Relaxed surfaces of BeB5Ta3 (R32)

Miller indices refer to the conventional cell with roughly a = 5.5 Å, c = 9.8 Å. A slab's termination, or an adsorbate's site, needn't be the most stable one. Unless it was free, the lattice is the bulk crystal's, which may come from another functional.

A (11-23) slab (25 B, 5 Be and 15 Ta atoms), relaxed in r2SCAN with the first 14 atoms held:
45
Lattice="4.5327 0 0 -1.254 8.8553 0 0 0 23.9894" pbc="T T F"
B 4.402 0.095 10.265
B 2.025 5.917 10.265
Be 2.025 2.607 11.64
B 3.11 5.561 11.646
B -0.315 8.508 11.633
Ta -0.242 1.762 11.991
Ta 0.847 4.721 11.983
Ta 1.948 7.676 11.991
B -0.352 6.843 12.298
B 2.025 0.882 12.356
B 3.148 3.916 12.356
B 3.11 0.527 13.738
B -0.315 3.473 13.725
Be 0.771 6.427 13.731
Be 3.284 3.815 7.266
B 2.185 0.854 7.518
B -0.168 6.778 7.525
B 0.981 8.028 7.786
Ta 4.516 0.013 7.908
Ta 1.044 2.917 7.925
Ta 2.133 5.945 7.915
B 3.323 2.071 7.973
B -0.092 5.113 7.982
B 0.935 4.677 9.514
Be 1.993 7.652 9.531
B -0.171 1.749 9.55
Ta 2.116 0.92 9.929
Ta 3.209 3.851 9.872
Ta -0.253 6.767 9.935
B 0.907 3.024 10.212
Ta 1.94 2.637 14.082
Ta 3.041 5.58 14.062
Ta -0.406 8.552 14.075
B 4.201 1.799 14.437
B 0.793 4.709 14.43
B 1.9 7.721 14.445
Ta 2.999 0.534 16.077
Be 0.724 1.416 16.149
Ta -0.426 3.564 16.058
B 1.845 4.367 16.134
Ta 0.672 6.451 16.082
B 2.927 7.286 16.117
B 1.961 2.714 16.467
B 2.97 5.614 16.455
B -0.452 8.474 16.484

A (01-12) slab (30 B, 6 Be and 18 Ta atoms), relaxed in r2SCAN with the first 24 atoms held:
54
Lattice="4.5327 0 0 0 10.9036 0 0 0 25.0921" pbc="T T F"
Be 2.025 0 10.847
B 2.025 3.584 10.847
Ta 4.291 4.537 10.847
Be 2.025 5.452 10.847
B 2.025 9.036 10.847
Ta 4.291 9.989 10.847
B 3.148 0.934 12.011
Ta 0.847 1.82 11.976
B 3.11 2.726 11.987
B 3.148 6.386 12.011
Ta 0.847 7.272 11.976
B 3.11 8.178 11.987
B 4.218 0 13.105
B 4.18 3.66 13.081
Ta 1.948 4.546 13.116
B 4.218 5.452 13.105
B 4.18 9.112 13.081
Ta 1.948 9.998 13.116
B 0.771 0.858 14.245
Ta 3.037 1.811 14.245
Be 0.771 2.726 14.245
B 0.771 6.31 14.245
Ta 3.037 7.263 14.245
Be 0.771 8.178 14.245
Be 3.249 8.187 7.288
B 3.255 6.35 7.491
Ta 1.017 7.198 7.638
B 4.378 5.268 8.196
B 4.426 9.164 8.418
B 4.359 3.635 8.635
Ta 2.105 4.584 8.649
B 4.34 10.882 8.629
Ta 2.121 9.951 8.683
B 0.951 0.944 9.497
B 0.973 2.709 9.545
Ta 3.24 1.819 9.704
B 0.892 6.379 9.729
Ta 3.204 7.292 9.747
B 0.923 8.173 9.719
Ta 4.125 10.003 15.348
Ta 4.085 4.544 15.388
B 1.91 9.099 15.367
B 1.872 10.898 15.373
B 1.841 3.665 15.596
B 1.823 5.43 15.55
Ta 0.674 1.771 16.413
Ta 0.683 7.31 16.437
B 2.985 2.703 16.463
B 2.969 6.362 16.455
B 2.895 0.99 16.69
B 2.949 8.026 16.833
Ta 1.772 9.936 17.457
B 4.079 9.077 17.599
Be 4.073 0.01 17.812

A (20-25) slab (35 B, 7 Be and 21 Ta atoms), relaxed in r2SCAN with the first 24 atoms held:
63
Lattice="5.4518 0 0 -2.7259 10.2211 0 0 0 25.2028" pbc="T T F"
B 0 1.733 10.706
B 1.792 1.706 10.742
Ta 0.905 3.988 10.969
Be 0 6.244 11.216
B 1.868 6.244 11.216
Ta 0.905 8.501 11.464
B 2.726 0.535 11.726
B 4.518 0.562 11.691
Ta 3.641 2.78 11.97
B -0.934 4.999 12.249
B 2.726 5.026 12.213
Ta -1.82 7.281 12.475
B -0.858 9.538 12.723
Be 2.726 9.538 12.723
Ta 0.905 1.573 12.971
B 0 3.828 13.233
B 1.792 3.855 13.197
Ta 0.915 6.074 13.476
B 0 8.32 13.72
B 1.792 8.292 13.755
Ta 3.631 0.353 13.982
Be 2.726 2.61 14.23
B 4.594 2.61 14.23
Ta 3.631 4.866 14.477
Ta 3.685 3.194 7.628
B -0.959 5.389 7.785
B 2.799 5.395 7.76
Be 2.698 9.923 7.988
Ta -1.798 7.556 8.138
B -0.922 9.897 8.246
B 1.799 4.171 8.444
B 0.048 4.177 8.518
Ta 0.932 1.918 8.578
Ta 0.921 6.392 8.962
B 0.031 8.67 9.002
B 1.8 8.628 9.085
Ta 3.606 0.691 9.474
Be 2.724 2.974 9.718
B 4.597 2.959 9.713
Ta 3.649 5.209 10.024
B -0.923 7.503 10.217
B 2.723 7.477 10.23
Ta -1.835 9.701 10.471
B -0.92 7.119 14.719
B 2.721 7.105 14.736
Ta -1.835 9.365 14.966
B 1.793 1.343 15.222
B -0.009 1.376 15.21
Ta 0.91 3.646 15.396
B 1.885 5.92 15.803
Be 0.029 5.902 15.929
Ta 0.882 8.192 15.942
B 4.518 0.232 16.318
B 2.735 0.185 16.426
Ta 3.625 2.456 16.491
B 2.686 4.675 16.815
B -1 4.642 16.892
Ta -1.819 6.988 16.855
B -0.921 9.169 17.178
Ta 0.909 1.342 17.318
Be 2.689 9.181 17.408
B 0.018 3.425 17.586
B 1.733 3.418 17.577
